Relaxed crystal structures

GaSiO3 (I41/a), relaxed in r2SCAN:
{"group": "I4_1/a", "origin": 2, "cell": {"a": 13.197, "c": 14}, "sites": [["Ga", "16f", 0.3784, 0.3562, 0.0623], ["Si", "16f", 0.0616, 0.3874, 0.1661], ["Si", "16f", 0.1556, 0.6053, 0.1204], ["Ga", "16f", 0.3845, 0.6467, 0.0779], ["O", "16f", 0.1217, 0.3098, 0.0965], ["O", "16f", 0.0884, 0.5034, 0.1402], ["O", "16f", 0.1369, 0.6835, 0.2091], ["O", "16f", 0.1112, 0.6601, 0.0253], ["O", "16f", 0.2716, 0.5752, 0.1063], ["O", "16f", 0.4643, 0.6216, 0.1826]]}

GaSiO3 (I41/a), no spin, relaxed in r2SCAN:
{"group": "I4_1/a", "origin": 2, "cell": {"a": 13.632, "c": 13.554}, "sites": [["Ga", "16f", 0.4367, 0.363, 0.1246], ["Si", "16f", 0.0614, 0.3925, 0.1606], ["Ga", "16f", 0.1795, 0.598, 0.1249], ["Si", "16f", 0.4006, 0.6403, 0.0864], ["O", "16f", 0.1276, 0.3005, 0.1252], ["O", "16f", 0.1055, 0.4914, 0.1179], ["O", "16f", 0.1391, 0.6839, 0.2243], ["O", "16f", 0.1434, 0.6923, 0.0319], ["O", "16f", 0.3095, 0.5742, 0.1203], ["O", "16f", 0.4932, 0.6224, 0.1601]]}
